Relaxed structures: R3m NiS(10-11) on P41212 Ti5Si4(001)

5 cells of NiS(10-11) on 3 of Ti5Si4(001), with [1-210] along [110]; the film is strained by −0.3% and −3.1% in the plane and +1.8% along its normal. The learned potential PET-MAD placed the film on the substrate, for up to three pairs of terminations. DFT then relaxed up to 6 Å on each side of the interface, with the rest of the substrate held and the rest of the film rigid, and the same atoms of each slab alone.

The interface (60 Ni, 60 S, 48 Si and 60 Ti atoms), relaxed in r2SCAN+rVV10:
228
Lattice="6.6787 6.6787 0 -13.3574 6.6787 0 0 0 38.4" pbc="T T F"
Si -1.523 2.876 7.571
Si -8.202 9.554 7.571
Si -1.523 9.554 7.571
Ti -10.024 7.693 7.659
Ti -3.345 7.693 7.659
Ti 3.333 7.693 7.659
Si -5.164 5.889 7.951
Si 1.514 5.889 7.951
Si -5.164 12.567 7.951
Ti -0.052 1.047 8.414
Ti -6.731 7.725 8.414
Ti -0.052 7.725 8.414
Ti -3.319 4.354 8.478
Ti 3.359 4.354 8.478
Ti -3.32 11.033 8.478
Si -4.736 2.44 9.127
Si 1.943 2.44 9.127
Si -4.736 9.119 9.127
Si -8.618 6.331 9.197
Si -1.94 6.331 9.197
Si 4.739 6.331 9.197
Ti -6.704 4.37 9.47
Ti -0.025 4.37 9.47
Ti -6.704 11.049 9.47
Ti -2.202 2.185 9.987
Ti -8.881 8.864 9.987
Ti -2.202 8.864 9.987
Ti -11.016 6.73 10.427
Ti -4.337 6.73 10.427
Ti 2.342 6.73 10.427
Si 0.282 2.024 10.751
Si -6.397 8.703 10.751
Si 0.282 8.703 10.751
Si -9.052 4.701 10.888
Si -2.373 4.701 10.888
Si 4.305 4.701 10.888
Ti -4.32 3.323 11.485
Ti 2.358 3.323 11.485
Ti -7.667 6.707 11.536
Ti -0.989 6.707 11.536
Ti 5.69 6.707 11.536
Ti -4.32 10.001 11.485
Si -5.735 5.302 12.062
Si 0.943 5.302 12.062
Si -5.735 11.981 12.062
Si -9.71 8.018 12.255
Si -3.032 8.018 12.255
Si 3.647 8.018 12.255
Ti -1.033 3.322 12.62
Ti -7.711 10.001 12.62
Ti -1.033 10.001 12.62
Ti 1.143 1.143 13.009
Ti -5.536 7.822 13.009
Ti 1.143 7.822 13.009
Ti -10.035 5.646 13.399
Ti -3.357 5.646 13.399
Ti 3.322 5.646 13.399
Si -5.338 3.667 13.795
Si 1.335 3.665 13.772
Si -5.356 10.329 13.78
Si -1.373 0.944 13.944
Si -8.05 7.625 13.96
Si -1.377 7.63 13.961
Ti -6.664 5.672 14.524
Ti 0.026 5.683 14.517
Ti -10.049 9.04 14.515
Ti -6.689 12.333 14.549
Ti -3.364 2.363 14.552
Ti -3.379 9.028 14.561
Si -1.968 4.297 15.139
Si -1.97 10.943 15.146
Si -11.358 6.966 15.196
Si 2.016 6.998 15.249
Si -8.669 10.95 15.206
Si -4.674 6.995 15.267
Ti 0.044 2.338 15.593
Ti -6.634 9.01 15.649
Ti 0.032 9.03 15.641
Ti -4.466 4.527 16.116
Ti 2.198 4.483 16.067
Ti -4.53 11.164 16.072
Ti -9.032 6.605 16.379
Ti -2.31 6.628 16.422
Ti 4.42 6.723 16.374
Si -0.303 4.659 16.849
Si -10.976 8.642 16.809
Si -6.994 4.703 16.872
Si -4.3 8.684 16.934
Si 2.361 8.699 16.907
Si -7.07 11.331 16.945
Ti -12.374 6.65 17.478
Ti -2.365 3.378 17.577
Ti 1.058 6.639 17.595
Ti -5.623 6.661 17.635
Ti -2.345 10.033 17.659
Si -7.645 8.029 17.839
Ti -9.109 9.939 17.805
Si -0.836 1.498 17.948
Si -0.894 8.021 17.922
Si -10.282 5.407 18.249
Si 3.231 5.476 18.207
Si -3.537 5.62 18.515
Ti 1.182 3.346 18.629
Ti -5.52 3.476 18.703
Ti -5.641 10.058 18.726
Ti -0.971 5.47 19.274
Ti -7.83 5.591 19.27
Ti 5.498 5.842 19.354
S 1.464 5.649 19.698
S -5.47 12.742 19.742
S -2.813 3.715 19.846
S -6.321 7.787 19.757
S -1.18 9.903 19.782
Ni -8.527 8.088 19.904
Ni -1.05 2.522 19.955
Ni -0.034 8.016 19.953
S -10.46 9.052 19.981
Ni -5.152 5.999 20.187
Ni 3.276 4.464 20.264
Ni -3.727 11.544 20.413
Ni 1.08 1.309 20.791
S 4.51 7.438 20.811
Ni -2.831 5.545 21.09
S -9.04 6.348 21.216
Ni -4.45 3.783 21.287
Ni -6.876 9.364 21.276
S -0.934 6.517 21.399
Ni 2.546 6.765 21.362
S -8.172 11.101 21.363
S 1.375 8.549 21.517
S -4.961 10.26 21.533
Ni -8.146 4.403 21.708
Ni 0.709 5.107 21.708
S 0.087 3.037 21.764
Ni 6.099 6.397 21.79
Ni -3.235 9.18 21.814
S -6.084 5.025 21.923
S -3.965 7.183 21.85
S -12.174 6.818 22.859
S -2.922 4.057 22.988
S 2.432 5.364 23.009
S -6.995 8.096 23.047
S -1.558 9.407 23.071
Ni -4.144 11.744 23.117
Ni 0 7.866 23.189
Ni -9.327 10.602 23.249
Ni -1.343 2.549 23.379
Ni -5.431 6.568 23.411
Ni 0.98 1.923 24.172
Ni -4.768 4.203 24.207
Ni -3.047 5.919 24.187
Ni 5.982 6.849 24.224
Ni 2.329 7.215 24.21
Ni -8.38 4.557 24.274
Ni 0.623 5.481 24.273
Ni -8.794 8.197 24.271
Ni -3.4 9.496 24.317
Ni -7.04 9.886 24.278
S -9.668 6.245 24.683
S -10.45 9.453 24.72
S -2.416 1.348 24.816
S -1.083 6.733 24.789
S 1.126 8.908 24.833
S -5.104 10.732 24.847
S -8.184 11.613 24.889
S -0.151 3.562 24.999
S -6.448 5.357 24.973
S -4.195 7.574 24.976
S 0.533 0.633 26.005
S -3.474 4.641 26.005
S 1.869 5.976 26.005
S -7.481 8.648 26.005
S -2.138 9.984 26.005
Ni -1.945 3.11 26.312
Ni 3.398 4.446 26.312
Ni -11.296 5.782 26.312
Ni -5.952 7.117 26.312
Ni -0.61 8.453 26.312
Ni -1.429 0.848 27.202
Ni 0.316 2.593 27.206
Ni -5.436 4.855 27.202
Ni -9.034 5.265 27.206
Ni -0.093 6.191 27.202
Ni -3.691 6.601 27.206
Ni 1.652 7.936 27.206
Ni -9.443 8.862 27.202
Ni -4.1 10.198 27.202
Ni -7.698 10.608 27.206
S -3.1 2.107 27.915
S 2.243 3.443 27.915
S -0.943 4.263 27.917
S 4.4 5.599 27.917
S -7.107 6.114 27.915
S -10.293 6.935 27.917
S -1.764 7.45 27.915
S -4.95 8.27 27.917
S 0.393 9.606 27.917
S -5.772 11.457 27.915
S -0.153 1.313 29.068
S -4.16 5.32 29.068
S 1.183 6.656 29.068
S -8.168 9.328 29.068
S -2.825 10.663 29.068
Ni -2.629 3.792 29.447
Ni 2.714 5.128 29.447
Ni -11.979 6.464 29.447
Ni -6.636 7.8 29.447
Ni -1.294 9.135 29.447
Ni -2.2 1.386 29.889
Ni -0.224 3.36 29.887
Ni -6.207 5.393 29.889
Ni -9.574 6.032 29.887
Ni -0.864 6.729 29.889
Ni -4.231 7.367 29.887
Ni 1.111 8.703 29.887
Ni -10.214 9.4 29.889
Ni -4.871 10.736 29.889
Ni -8.239 11.374 29.887
S -3.72 2.471 30.899
S -6.648 3.545 30.898
S 1.623 3.806 30.899
S -1.305 4.881 30.898
S 4.038 6.216 30.898
S -7.727 6.478 30.899
S -10.655 7.552 30.898
S -2.384 7.814 30.899
S -5.312 8.888 30.898
S -6.391 11.821 30.899

The strained slab of R3m NiS(10-11) alone (60 Ni and 60 S atoms), relaxed in r2SCAN+rVV10:
120
Lattice="6.6787 6.6787 0 -13.3574 6.6787 0 0 0 25.6" pbc="T T F"
S 1.867 5.205 7.225
S -7.136 8.389 7.194
S -2.04 9.859 7.23
S -12.048 6.171 7.369
S 4.506 7.138 7.597
S -2.605 3.754 7.681
Ni -3.755 11.463 7.821
S -10.235 8.873 8.024
Ni -1.35 2.165 8.396
Ni -6.073 7.165 8.495
Ni -0.748 8.578 8.484
Ni 1.286 1.287 8.582
Ni 3.203 4.278 8.553
Ni 2.641 6.675 8.582
Ni 6.171 6.417 8.809
S -6.042 5.057 8.942
S -3.974 7.181 8.92
Ni -8.496 7.864 8.858
S 1.42 8.49 8.91
Ni -4.316 3.742 9.019
Ni -8.031 4.261 9.025
S -0.8 6.438 8.952
Ni -3.095 9.137 9.019
Ni -6.725 9.528 9.018
Ni 0.852 5.082 9.123
Ni -2.682 5.461 9.058
S -8.053 11.174 9.127
S -9.31 5.95 9.255
S -4.801 10.362 9.326
S 0.258 3.02 9.469
S -12.358 6.717 10.424
S 2.515 5.434 10.484
S -7.004 7.963 10.501
S -1.526 9.361 10.534
S -2.874 3.986 10.614
Ni -5.333 6.453 10.686
Ni 0.036 7.764 10.68
Ni -4.079 11.881 10.814
Ni -9.278 10.641 10.867
Ni -1.314 2.543 10.956
Ni 0.967 1.934 11.591
Ni -4.738 4.155 11.734
Ni -8.362 4.555 11.697
Ni 0.661 5.485 11.722
Ni -2.999 5.876 11.722
Ni 5.955 6.832 11.73
Ni 2.356 7.243 11.734
Ni -8.766 8.168 11.745
Ni -3.405 9.504 11.691
Ni -7.011 9.852 11.674
S -10.445 9.401 12.236
S -6.42 5.385 12.325
S -1.057 6.7 12.312
S -4.241 7.568 12.291
S 1.108 8.903 12.299
S -2.417 1.321 12.366
S -9.568 6.243 12.385
S -5.091 10.684 12.399
S -0.108 3.571 12.533
S -8.104 11.575 12.49
S 0.539 0.637 13.482
S -3.468 4.645 13.482
S 1.875 5.981 13.482
S -7.476 8.652 13.482
S -2.133 9.988 13.482
Ni -1.94 3.114 13.789
Ni 3.403 4.45 13.789
Ni -11.29 5.786 13.789
Ni -5.947 7.122 13.789
Ni -0.604 8.457 13.789
Ni -1.423 0.852 14.679
Ni 0.321 2.597 14.683
Ni -5.431 4.859 14.679
Ni -9.029 5.269 14.683
Ni -0.088 6.195 14.679
Ni -3.686 6.605 14.683
Ni 1.657 7.94 14.683
Ni -9.438 8.866 14.679
Ni -4.095 10.202 14.679
Ni -7.693 10.612 14.683
S -3.095 2.111 15.392
S 2.248 3.447 15.392
S -0.938 4.267 15.394
S 4.405 5.603 15.394
S -7.102 6.118 15.392
S -10.288 6.939 15.394
S -1.759 7.454 15.392
S -4.945 8.274 15.394
S 0.398 9.61 15.394
S -5.766 11.461 15.392
S -0.148 1.317 16.545
S -4.155 5.325 16.545
S 1.188 6.66 16.545
S -8.162 9.332 16.545
S -2.819 10.668 16.545
Ni -2.624 3.796 16.924
Ni 2.719 5.132 16.924
Ni -11.974 6.468 16.924
Ni -6.631 7.804 16.924
Ni -1.288 9.139 16.924
Ni -2.195 1.39 17.366
Ni -0.219 3.364 17.364
Ni -6.202 5.397 17.366
Ni -9.569 6.036 17.364
Ni -0.859 6.733 17.366
Ni -4.226 7.371 17.364
Ni 1.117 8.707 17.364
Ni -10.209 9.405 17.366
Ni -4.866 10.74 17.366
Ni -8.233 11.379 17.364
S -3.714 2.475 18.376
S -6.642 3.549 18.375
S 1.629 3.811 18.376
S -1.299 4.885 18.375
S 4.043 6.221 18.375
S -7.722 6.482 18.376
S -10.65 7.556 18.375
S -2.379 7.818 18.376
S -5.307 8.892 18.375
S -6.386 11.825 18.376

The interface (60 Ni, 60 S, 48 Si and 60 Ti atoms), relaxed in r2SCAN+rVV10:
228
Lattice="6.6787 6.6787 0 -13.3574 6.6787 0 0 0 36" pbc="T T F"
Si -5.188 5.889 6.525
Si 1.491 5.889 6.525
Si -5.187 12.568 6.525
Ti -0.103 0.994 6.835
Ti -6.782 7.673 6.835
Ti -0.103 7.673 6.835
Ti -3.391 4.314 6.909
Ti 3.288 4.314 6.909
Ti -3.391 10.993 6.909
Si 1.992 2.284 7.418
Si -4.687 8.963 7.418
Si 1.992 8.963 7.418
Si -8.755 6.37 7.505
Si -2.076 6.37 7.505
Si 4.603 6.37 7.505
Ti -6.689 4.422 8.042
Ti -0.01 4.422 8.042
Ti -6.689 11.101 8.042
Ti -2.178 2.222 8.313
Ti -8.857 8.901 8.313
Ti -2.178 8.901 8.313
Ti -11.03 6.715 8.87
Ti -4.351 6.715 8.87
Ti 2.328 6.715 8.87
Si 0.287 2.022 9.105
Si -6.392 8.701 9.105
Si 0.287 8.701 9.105
Si -9.058 4.702 9.249
Si -2.38 4.702 9.249
Si 4.299 4.702 9.249
Ti -4.331 3.311 9.829
Ti 2.348 3.311 9.829
Ti -4.331 9.99 9.829
Ti -7.683 6.71 9.889
Ti -1.004 6.71 9.889
Ti 5.675 6.71 9.889
Si -5.752 5.298 10.464
Si 0.927 5.298 10.464
Si -5.752 11.976 10.464
Si -9.702 8.033 10.623
Si -3.023 8.033 10.623
Si 3.656 8.033 10.623
Ti -1.04 3.318 10.989
Ti -7.718 9.996 10.989
Ti -1.04 9.996 10.989
Ti 1.143 1.148 11.39
Ti -5.536 7.827 11.39
Ti 1.143 7.827 11.39
Ti -10.035 5.646 11.773
Ti -3.357 5.646 11.773
Ti 3.322 5.646 11.773
Si -5.349 3.642 12.151
Si 1.33 3.642 12.151
Si -5.349 10.321 12.151
Si -1.374 0.951 12.321
Si -8.053 7.63 12.321
Si -1.374 7.63 12.321
Ti -3.371 2.337 12.935
Ti -6.673 5.667 12.914
Ti 0.012 5.677 12.889
Ti -10.035 9.025 12.931
Ti -3.368 9.031 12.931
Ti -6.657 12.371 12.858
Si -8.647 10.968 13.429
Si -1.965 4.275 13.475
Si -11.324 6.96 13.617
Si 2.001 6.972 13.632
Si -1.994 10.982 13.572
Si -4.672 6.965 13.653
Ti 0.045 2.331 13.971
Ti -6.656 8.99 14.011
Ti 0.006 9.031 14.047
Ti 2.184 4.474 14.423
Ti -4.507 4.482 14.453
Ti -4.482 11.167 14.469
Ti 4.404 6.683 14.749
Ti -2.304 6.625 14.812
Ti -8.983 6.668 14.878
Si -7.045 11.393 15.146
Si -0.327 4.678 15.229
Si -7.044 4.727 15.292
Si -10.967 8.617 15.291
Si -4.283 8.624 15.294
Si 2.371 8.646 15.302
Ti -9.015 10.009 15.829
Ti -2.312 3.277 15.883
Ti -12.326 6.587 15.902
Ti 0.977 6.662 15.978
Ti -5.617 6.631 16.064
Ti -2.418 10.092 16.093
Si -0.83 1.372 16.336
Si -1.003 8.077 16.399
Si -7.57 8.122 16.466
Si 3.057 5.468 16.591
Si -3.53 5.257 16.664
Si -10.335 5.456 16.913
Ti -5.684 10.184 16.859
Ti 1.164 3.423 16.951
Ti -5.526 3.477 17.018
Ti 5.45 5.53 17.498
Ti -1.041 5.532 17.616
Ti 3.223 7.82 17.683
Ti -7.856 5.583 17.776
Ti -3.298 7.594 17.824
Ti -9.993 7.866 17.797
S 3.598 3.648 18.069
Si -1.046 2.882 18.168
S -3.842 9.796 18.227
Si -0.942 9.537 18.306
Ni -5.478 12.708 18.29
S -5.447 5.827 18.388
S 0.888 7.027 18.376
Ni -3.056 3.826 18.456
Ni -6.499 7.955 18.458
S -1.308 0.772 18.811
Ni 2.184 5.369 18.839
Si -7.05 10.151 18.913
Ni -1.091 7.423 19.517
S -8.388 7.195 19.564
S -11.538 7.689 19.643
S -2.291 5.605 19.652
Ni -10.124 5.977 19.685
Ni 0.688 8.912 19.708
Ni -2.451 10.384 19.712
Ni 2.548 3.015 19.808
Ni -5.072 10.86 19.883
Ni -8.662 11.288 19.936
Ni -4.606 7.27 20.062
Ni -2.659 1.708 20.23
S -4.182 3.191 20.199
Ni -1.093 3.847 20.238
Ni -6.743 5.915 20.292
S 0.999 4.356 20.506
S -5.993 8.925 20.541
S 3.319 6.347 20.61
S -7.222 3.871 20.749
S -2.767 8.221 20.708
S -6.723 12.098 20.68
S 0.163 7.518 21.528
S -9.332 9.942 21.586
S -3.748 11.572 21.587
S -1.116 2.192 21.68
S -5.187 6.075 21.783
Ni 0.28 0.544 21.998
Ni -3.729 4.496 22.003
Ni 1.618 5.914 21.993
Ni -7.68 8.55 22.027
Ni -2.355 9.967 22.151
Ni -1.784 7.616 22.74
Ni -5.79 11.619 22.745
Ni -3.045 2.216 22.834
Ni 2.177 3.585 22.789
Ni 3.93 5.264 22.781
Ni -0.038 9.345 22.832
Ni -1.382 3.976 22.912
Ni -7.083 6.23 22.892
Ni -10.708 6.655 22.899
Ni -5.374 7.985 22.906
S 1.435 1.648 23.481
S -2.583 5.666 23.457
S -8.793 7.421 23.504
S -4.766 3.337 23.605
S 0.537 4.774 23.584
S 5.869 6.068 23.591
S 2.803 6.972 23.571
S -3.453 8.733 23.649
S -6.558 9.68 23.594
S -7.844 4.317 23.696
S -1.882 2.717 24.641
S 3.461 4.053 24.641
S -5.889 6.724 24.641
S -0.546 8.06 24.641
S -4.554 12.067 24.641
Ni -0.354 1.186 24.949
Ni -4.361 5.194 24.949
Ni 0.982 6.529 24.949
Ni -8.368 9.201 24.949
Ni -3.025 10.537 24.949
Ni -3.844 2.931 25.838
Ni 1.499 4.267 25.838
Ni -2.1 4.677 25.842
Ni 3.243 6.013 25.842
Ni -7.852 6.938 25.838
Ni -11.45 7.348 25.842
Ni -2.509 8.274 25.838
Ni -6.107 8.684 25.842
Ni -0.764 10.02 25.842
Ni -6.516 12.281 25.838
S 0.649 2.34 26.553
S -5.516 4.191 26.552
S -8.702 5.011 26.553
S -0.173 5.526 26.552
S -3.359 6.347 26.553
S 5.17 6.862 26.552
S 1.984 7.682 26.553
S -9.523 8.198 26.552
S -4.18 9.534 26.552
S -7.366 10.354 26.553
S -2.569 3.397 27.704
S 2.774 4.733 27.704
S -11.919 6.068 27.704
S -6.576 7.404 27.704
S -1.233 8.74 27.704
Ni -1.038 1.869 28.083
Ni -5.045 5.876 28.083
Ni 0.298 7.212 28.083
Ni -9.052 9.883 28.083
Ni -3.709 11.219 28.083
Ni 1.367 1.436 28.523
Ni -4.616 3.47 28.526
Ni -7.983 4.108 28.523
Ni 0.727 4.805 28.526
Ni -2.64 5.444 28.523
Ni 6.07 6.141 28.526
Ni 2.703 6.779 28.523
Ni -8.623 7.477 28.526
Ni -3.28 8.812 28.526
Ni -6.647 9.451 28.523
S 0.287 2.957 29.534
S -6.136 4.554 29.535
S -9.063 5.629 29.534
S -0.793 5.89 29.535
S -3.72 6.964 29.534
S 4.55 7.226 29.535
S 1.623 8.3 29.534
S -10.143 8.562 29.535
S -4.8 9.897 29.535
S -7.728 10.972 29.534

The interface (60 Ni, 60 S, 48 Si and 60 Ti atoms), relaxed in r2SCAN+rVV10:
228
Lattice="6.6787 6.6787 0 -13.3574 6.6787 0 0 0 38.4" pbc="T T F"
Ti -4.547 4.404 7.636
Ti 2.132 4.404 7.636
Ti -4.547 11.082 7.636
Si -7.027 4.856 8.095
Si -0.348 4.856 8.095
Si -7.027 11.535 8.095
Ti -9.078 6.627 8.212
Ti -2.399 6.627 8.212
Ti 4.28 6.627 8.212
Si -10.822 8.606 8.413
Si -4.144 8.606 8.413
Si 2.535 8.606 8.413
Ti -2.258 3.427 8.965
Ti -8.937 10.106 8.965
Ti -2.258 10.106 8.965
Ti -12.295 6.709 9.067
Ti -5.616 6.709 9.067
Ti 1.062 6.709 9.067
Si -0.939 1.372 9.683
Si -7.618 8.051 9.683
Si -0.939 8.051 9.683
Si -10.357 5.273 9.818
Si -3.679 5.273 9.818
Si 3 5.273 9.818
Ti -5.635 3.377 10.078
Ti 1.043 3.377 10.078
Ti -5.635 10.056 10.078
Ti -7.816 5.537 10.539
Ti -1.138 5.537 10.539
Ti -7.816 12.216 10.539
Ti -9.978 7.701 10.965
Ti -3.3 7.701 10.965
Ti 3.379 7.701 10.965
Si -1.327 3.056 11.316
Si -8.006 9.735 11.316
Si -1.327 9.735 11.316
Si -5.309 5.729 11.492
Si 1.37 5.729 11.492
Si -5.309 12.407 11.492
Ti -0.024 0.992 12.043
Ti -6.703 7.671 12.043
Ti -0.024 7.671 12.043
Ti -3.312 4.324 12.135
Ti 3.367 4.324 12.135
Ti -3.312 11.003 12.135
Si -4.715 2.391 12.638
Si 1.964 2.391 12.638
Si -4.715 9.07 12.638
Si -8.679 6.374 12.815
Si -2 6.374 12.815
Si 4.679 6.374 12.815
Ti -6.696 4.372 13.194
Ti -0.017 4.372 13.194
Ti -6.696 11.051 13.194
Ti -2.196 2.196 13.583
Ti -8.875 8.875 13.583
Ti -2.196 8.875 13.583
Ti -11.05 6.688 13.976
Ti -4.354 6.691 13.987
Ti 2.31 6.676 13.981
Si 0.313 2.008 14.36
Si -6.356 8.681 14.366
Si 0.328 8.663 14.377
Si -9.066 4.72 14.528
Si -2.372 4.716 14.537
Si 4.289 4.716 14.518
Ti -4.337 3.331 15.046
Ti 2.345 3.319 15.043
Ti -7.63 6.689 15.121
Ti 5.648 6.718 15.125
Ti -4.352 10.021 15.078
Ti -0.999 6.715 15.173
Si -5.794 11.991 15.642
Si 0.924 5.304 15.677
Si -5.659 5.354 15.769
Si -9.687 8.011 15.822
Si -3.038 8.035 15.821
Si 3.57 8.022 15.841
Ti -7.74 9.969 16.227
Ti -0.949 10.033 16.186
Ti -1.014 3.313 16.265
Ti -12.199 7.792 16.645
Ti -5.458 7.868 16.695
Ti 1.14 7.807 16.776
Ti 3.276 5.601 16.911
Ti -10.123 5.712 16.903
Ti -3.264 5.601 16.97
Si 1.387 3.679 17.345
Si -1.41 1 17.405
Si -5.268 3.655 17.365
Si -5.437 10.424 17.381
Si -7.945 7.593 17.47
Si -1.414 7.71 17.502
Ti -3.282 9.369 18.012
Ti -0.131 5.56 18.115
Ti -6.797 12.396 18.133
Ti -10.1 8.933 18.152
Ti -3.389 2.276 18.299
Ti -6.252 5.802 18.362
Si -8.508 4.674 18.477
Si -8.849 11.111 18.829
Si -4.108 7.08 18.933
Ti 0.297 2.207 19.046
Si -1.971 4.229 19.064
Si 2.289 6.67 19.102
Si -11.302 6.858 19.072
Ti -0.334 9.516 19.287
Ni -8.958 6.808 19.425
Ti -6.169 8.664 19.425
Ni 2.163 4.402 19.486
S 0.169 7.181 19.754
S 5.442 7.22 19.849
S -8.533 9.039 19.892
S -5.322 4.403 20.011
S -4.085 10.101 20.027
Ni -2.768 8.428 20.375
Ni -3.615 3.326 20.578
Ni -6.242 12.85 20.633
Ni 3.549 7.559 20.878
Ni -10.898 8.738 20.867
Ni -1.336 2.563 20.956
S 0.726 3.39 21.005
Ni -1.463 6.076 20.975
Ni -5.273 6.514 20.966
Ni -7.132 4.911 21.079
Ni -10.642 5.375 21.084
Ni -9.264 10.664 21.154
S 2.701 5.611 21.431
Ni -5.693 10.265 21.412
S -1.344 9.674 21.531
S -8.711 6.236 21.567
Ni 0.09 8.138 21.674
S -6.33 8.257 21.862
S -7.353 11.473 21.926
S -2.205 4.251 21.997
S -3.268 7.054 21.95
S 2.099 8.686 22.059
S -11.594 7.027 22.154
S -1.689 1.365 22.866
S -5.792 5.315 22.904
S -9.778 9.376 22.902
S -0.401 6.563 22.974
S -4.262 10.803 23.005
Ni -8.175 7.816 23.149
Ni 1.233 5.158 23.195
Ni -2.842 9.134 23.213
Ni -4.155 3.85 23.293
Ni 6.507 6.539 23.308
Ni -1.843 3.297 24.076
Ni 3.488 4.57 24.134
Ni -2.303 6.87 24.105
Ni -5.904 7.26 24.05
Ni 3.089 8.227 24.064
Ni -0.509 8.528 24.142
Ni -6.28 10.914 24.08
Ni 1.771 2.861 24.188
Ni -7.61 5.51 24.185
Ni -11.223 5.992 24.172
S 0.097 4.08 24.756
S 2.316 6.279 24.803
S -9.26 6.757 24.815
S -3.97 8.089 24.824
S -7.097 8.956 24.797
S -1.699 10.253 24.809
S 0.943 0.969 24.925
S -5.271 2.689 24.9
S -3.046 4.945 24.893
S -7.956 12.065 24.878
S -2.351 2.032 25.919
S 2.992 3.368 25.919
S -6.359 6.039 25.919
S -1.016 7.375 25.919
S -5.023 11.382 25.919
Ni -0.823 0.502 26.226
Ni -4.83 4.509 26.226
Ni 0.513 5.845 26.226
Ni -8.837 8.516 26.226
Ni -3.494 9.852 26.226
Ni -4.314 2.246 27.115
Ni 1.029 3.582 27.115
Ni -2.569 3.992 27.119
Ni 2.774 5.328 27.119
Ni -8.321 6.254 27.115
Ni -11.919 6.664 27.119
Ni -2.978 7.589 27.115
Ni -6.576 7.999 27.119
Ni -1.233 9.335 27.119
Ni -6.985 11.597 27.115
S 0.179 1.655 27.83
S -5.985 3.506 27.829
S -0.642 4.841 27.829
S -3.828 5.662 27.83
S 4.701 6.177 27.829
S 1.515 6.998 27.83
S -9.992 7.513 27.829
S -4.649 8.849 27.829
S -7.835 9.669 27.83
S -2.492 11.005 27.83
S -3.038 2.712 28.981
S 2.305 4.048 28.981
S -7.045 6.719 28.981
S -1.702 8.055 28.981
S -5.71 12.062 28.981
Ni -1.507 1.184 29.361
Ni -5.514 5.191 29.361
Ni -0.171 6.527 29.361
Ni -9.521 9.198 29.361
Ni -4.178 10.534 29.361
Ni -5.085 2.785 29.803
Ni 0.258 4.12 29.803
Ni -3.109 4.759 29.801
Ni 2.234 6.094 29.801
Ni -9.092 6.792 29.803
Ni -12.459 7.43 29.801
Ni -3.749 8.128 29.803
Ni -7.116 8.766 29.801
Ni -1.773 10.102 29.801
Ni -7.756 12.135 29.803
S -0.183 2.272 30.812
S -6.605 3.869 30.813
S -9.533 4.944 30.812
S -1.262 5.205 30.813
S -4.19 6.279 30.812
S 4.081 6.541 30.813
S 1.153 7.615 30.812
S -10.612 7.877 30.813
S -5.269 9.212 30.813
S -8.197 10.287 30.812
